Relaxed structures from a DFT study of the (30-31)[1-210] symmetric tilt grain boundary in hcp Zr

They can include metastable forms and reference structures, such as a clean host or a free molecule. Learned potentials proposed many of the starting structures, and made any amorphous part.

One form of the boundary (Zr60), relaxed in r2SCAN:
60
Lattice="3.2451 0 0 -1.6225 15.7153 0 0 0 27.1145" pbc="T T T"
Zr -0.222 12.104 0.404
Zr 1.437 1.671 0.578
Zr 1.447 14.763 0.551
Zr -0.216 4.321 0.71
Zr -0.35 7.253 1.821
Zr 1.266 9.902 1.988
Zr 1.397 12.861 3.122
Zr -0.127 2.384 3.31
Zr -0.111 15.471 3.296
Zr 1.459 5.058 3.382
Zr 1.015 8.056 4.575
Zr -0.604 10.661 4.629
Zr 0 0.343 5.988
Zr 1.623 3.017 5.987
Zr 0 5.669 5.986
Zr 0.003 13.394 5.988
Zr 0.613 10.668 7.344
Zr 2.239 8.064 7.391
Zr 1.785 5.065 8.589
Zr 0.125 2.391 8.663
Zr 0.107 15.479 8.682
Zr 1.849 12.869 8.85
Zr 1.98 9.907 9.982
Zr 0.351 7.26 10.149
Zr 0.216 4.327 11.262
Zr 1.809 1.677 11.397
Zr -1.449 14.769 11.424
Zr 0.222 12.11 11.568
Zr 0.334 9.188 12.687
Zr 1.957 6.534 12.841
Zr 1.845 3.612 13.961
Zr 0.176 0.953 14.109
Zr 0.186 14.044 14.135
Zr 1.838 11.395 14.267
Zr 1.973 8.462 15.378
Zr 0.356 5.813 15.545
Zr 0.226 2.854 16.68
Zr 1.733 0.244 16.853
Zr 0.164 10.657 16.939
Zr 1.75 13.331 16.867
Zr 0.607 7.659 18.132
Zr 2.227 5.055 18.186
Zr 1.619 2.321 19.545
Zr 1.623 10.046 19.543
Zr 0 12.698 19.544
Zr 1.623 15.372 19.545
Zr 1.01 5.048 20.902
Zr -0.617 7.651 20.949
Zr -0.163 10.65 22.147
Zr 1.515 0.237 22.239
Zr 1.497 13.324 22.22
Zr -0.226 2.846 22.407
Zr -0.357 5.808 23.54
Zr 1.272 8.456 23.707
Zr 1.407 11.388 24.819
Zr 3.071 0.947 24.981
Zr -0.186 14.038 24.954
Zr 1.4 3.606 25.125
Zr 1.288 6.527 26.244
Zr -0.334 9.182 26.399

One form of the boundary (Zr54), relaxed in r2SCAN:
{"group": "C222_1", "cell": {"a": 3.245, "b": 31.431, "c": 25.007}, "sites": [["Zr", "4b", 0, 0.1596, 0.25], ["Zr", "4b", 0, 0.3211, 0.25], ["Zr", "4b", 0, 0.426, 0.75], ["Zr", "8c", 0.0338, 0.2637, 0.8043], ["Zr", "8c", 0.0406, 0.1898, 0.8721], ["Zr", "8c", 0.0422, 0.2214, 0.0921], ["Zr", "8c", 0.0451, 0.3552, 0.8555], ["Zr", "8c", 0.0461, 0.2952, 0.0166], ["Zr", "8c", 0.057, 0.0609, 0.1362], ["Zr", "8c", 0.0574, 0.1297, 0.0364], ["Zr", "8c", 0.0663, 0.3852, 0.0748], ["Zr", "8c", 0.0703, 0.4551, 0.9748], ["Zr", "8c", 0.0836, 0.0299, 0.9145], ["Zr", "8c", 0.0901, 0.101, 0.8114], ["Zr", "8c", 0.1314, 0.4859, 0.1921]]}

One form of the boundary (Zr54), relaxed in r2SCAN:
{"group": "P2_1", "cell": {"a": 3.245, "b": 25.04, "c": 15.799, "beta": 95.89}, "sites": [["Zr", "2a", 0.0132, 0.9117, 0.6272], ["Zr", "2a", 0.0182, 0.2366, 0.7018], ["Zr", "2a", 0.0483, 0.6328, 0.4384], ["Zr", "2a", 0.0742, 0.0128, 0.7616], ["Zr", "2a", 0.1006, 0.463, 0.5582], ["Zr", "2a", 0.1035, 0.6833, 0.6199], ["Zr", "2a", 0.1519, 0.1801, 0.88], ["Zr", "2a", 0.1525, 0.7949, 0.8097], ["Zr", "2a", 0.17, 0.3614, 0.7005], ["Zr", "2a", 0.1734, 0.5837, 0.7577], ["Zr", "2a", 0.1749, 0.9652, 0.9406], ["Zr", "2a", 0.2124, 0.4174, 0.8814], ["Zr", "2a", 0.226, 0.8555, 0.9729], ["Zr", "2a", 0.24, 0.6445, 0.9415], ["Zr", "2a", 0.2645, 0.2521, 0.0272], ["Zr", "2a", 0.2653, 0.0338, 0.0915], ["Zr", "2a", 0.3253, 0.1919, 0.2121], ["Zr", "2a", 0.3315, 0.7991, 0.1449], ["Zr", "2a", 0.3333, 0.9729, 0.2696], ["Zr", "2a", 0.3422, 0.57, 0.0892], ["Zr", "2a", 0.3743, 0.8575, 0.4747], ["Zr", "2a", 0.3893, 0.4025, 0.2019], ["Zr", "2a", 0.3941, 0.2394, 0.5289], ["Zr", "2a", 0.3972, 0.0726, 0.4119], ["Zr", "2a", 0.4446, 0.298, 0.3568], ["Zr", "2a", 0.4483, 0.6237, 0.2683], ["Zr", "2a", 0.4795, 0.0223, 0.5918]]}

The cleaved cell (Zr54, net moment 1.9 μB), relaxed in r2SCAN:
54
Lattice="3.2451 0 0 -1.6225 15.7153 0 0 0 38.0068" pbc="T T F"
Zr 0.632 8.644 7.004
Zr 2.254 6.087 7.34
Zr 0.632 13.786 7.86
Zr -0.991 11.124 8.297
Zr 2.254 3.187 8.625
Zr 0.632 0.421 9.168
Zr 2.254 8.273 9.616
Zr 0.632 5.579 9.946
Zr -0.991 13.327 10.539
Zr 0.632 10.64 11.004
Zr 0.632 2.704 11.307
Zr 0.632 15.71 11.878
Zr 0.632 7.735 12.354
Zr 2.254 5.038 12.754
Zr 0.632 12.832 13.275
Zr -0.991 10.119 13.72
Zr 2.254 2.201 14.129
Zr -0.991 15.215 14.626
Zr 2.254 7.251 15.105
Zr 0.632 4.558 15.535
Zr -0.991 12.337 16.028
Zr 0.632 9.629 16.478
Zr 0.632 1.699 16.916
Zr 0.632 14.711 17.391
Zr 0.632 6.751 17.858
Zr 2.254 4.052 18.313
Zr 0.632 11.833 18.781
Zr 2.254 9.127 19.226
Zr 2.254 1.192 19.694
Zr -0.991 14.209 20.148
Zr 2.254 6.249 20.616
Zr 0.632 3.546 21.091
Zr -0.991 11.33 21.529
Zr 0.632 8.622 21.979
Zr 0.632 0.686 22.472
Zr 0.632 13.708 22.902
Zr 0.632 5.744 23.381
Zr 2.254 3.043 23.878
Zr 0.632 10.84 24.287
Zr 2.254 8.128 24.732
Zr 2.254 0.206 25.253
Zr -0.991 13.224 25.653
Zr 2.254 5.25 26.129
Zr 0.632 2.54 26.7
Zr -0.991 10.32 27.003
Zr 0.632 7.632 27.467
Zr -0.991 15.381 28.061
Zr 0.632 12.686 28.391
Zr 0.632 4.823 28.839
Zr 2.254 2.057 29.382
Zr 0.632 9.835 29.71
Zr 2.254 7.174 30.147
Zr 0.632 14.873 30.666
Zr -0.991 12.315 31.002

The cleaved cell (Zr54, net moment 0.6 μB), relaxed in r2SCAN under constraints:
54
Lattice="3.2451 0 0 -1.6225 15.7153 0 0 0 38.0068" pbc="T T F"
Zr 0.59 15.15 7.119
Zr 2.213 7.37 7.311
Zr 0.586 4.819 7.555
Zr -1.033 12.399 7.911
Zr 0.572 9.787 8.731
Zr 0.646 1.861 8.787
Zr -1.036 14.747 9.605
Zr 0.589 6.978 9.936
Zr 2.211 4.276 10.11
Zr 0.602 12.078 10.8
Zr 2.188 9.386 11.443
Zr 2.269 1.373 11.493
Zr -0.961 14.293 12.42
Zr 2.206 6.446 12.635
Zr 0.625 3.781 12.916
Zr -1.027 11.465 13.875
Zr 0.54 8.797 14.144
Zr 0.674 0.899 14.309
Zr 0.679 13.822 15.204
Zr 0.626 5.944 15.41
Zr 2.287 3.308 15.619
Zr 0.519 11.033 16.72
Zr 2.007 8.301 16.808
Zr 2.324 0.43 16.898
Zr 0.811 2.84 18.256
Zr 2.434 5.532 18.256
Zr -0.811 13.481 18.256
Zr 2.543 0.43 19.614
Zr -0.385 8.301 19.705
Zr 1.104 11.033 19.793
Zr 2.58 3.308 20.894
Zr 0.996 5.944 21.103
Zr 0.943 13.822 21.308
Zr 0.948 0.899 22.204
Zr 1.082 8.797 22.369
Zr -0.596 11.465 22.637
Zr 0.998 3.781 23.597
Zr -0.583 6.446 23.878
Zr -0.662 14.293 24.093
Zr 2.595 1.358 24.869
Zr -0.583 9.286 25.144
Zr 1.012 11.949 25.469
Zr 2.62 4.25 26.29
Zr 1.02 6.941 26.661
Zr 0.981 14.81 26.886
Zr 0.981 1.837 27.588
Zr 1.016 9.798 27.956
Zr -0.617 12.467 28.227
Zr 0.998 4.684 28.957
Zr -0.611 7.432 29.363
Zr -0.635 15.296 29.629
Zr 2.608 2.279 30.216
Zr -0.612 10.338 30.564
Zr 1.006 12.879 30.888

The cleaved cell (Zr54, net moment 1.5 μB), relaxed in r2SCAN under constraints:
54
Lattice="3.2451 0 0 -1.6225 15.7153 0 0 0 38.0068" pbc="T T F"
Zr -1.006 15.692 6.639
Zr 0.612 12.934 7.5
Zr -1.014 10.321 8.109
Zr 2.247 2.384 8.21
Zr 0.617 15.327 9.12
Zr 2.232 7.449 9.34
Zr 0.625 4.704 9.75
Zr -1.006 12.563 10.251
Zr 0.607 9.844 10.692
Zr 0.63 1.831 10.939
Zr 0.602 6.956 12.016
Zr 0.637 14.754 11.961
Zr 2.246 4.236 12.381
Zr 0.614 11.955 13.154
Zr 2.21 9.29 13.535
Zr 2.271 1.372 13.771
Zr -0.961 14.293 14.593
Zr 2.206 6.446 14.809
Zr 0.625 3.781 15.09
Zr -1.027 11.465 16.049
Zr 0.54 8.797 16.318
Zr 0.674 0.899 16.482
Zr 0.679 13.822 17.378
Zr 0.626 5.944 17.583
Zr 2.287 3.308 17.792
Zr 0.519 11.033 18.894
Zr 2.007 8.301 18.982
Zr 2.324 0.43 19.072
Zr 0.811 2.84 20.43
Zr 2.434 5.532 20.43
Zr -0.811 13.481 20.43
Zr 2.543 0.43 21.788
Zr -0.385 8.301 21.878
Zr 1.104 11.033 21.967
Zr 2.58 3.308 23.068
Zr 0.996 5.944 23.277
Zr 0.943 13.822 23.482
Zr 0.948 0.899 24.378
Zr 1.082 8.797 24.543
Zr -0.596 11.465 24.811
Zr 0.998 3.781 25.771
Zr -0.583 6.446 26.051
Zr -0.662 14.293 26.267
Zr 2.6 1.378 27.149
Zr -0.574 9.33 27.254
Zr 1.014 11.97 27.595
Zr 2.628 4.286 28.526
Zr 1.026 6.981 28.774
Zr 0.981 14.755 29.033
Zr 0.985 1.854 29.786
Zr 1.03 9.833 29.957
Zr -0.615 12.46 30.331
Zr 1.006 4.794 31.095
Zr -0.604 7.351 31.367
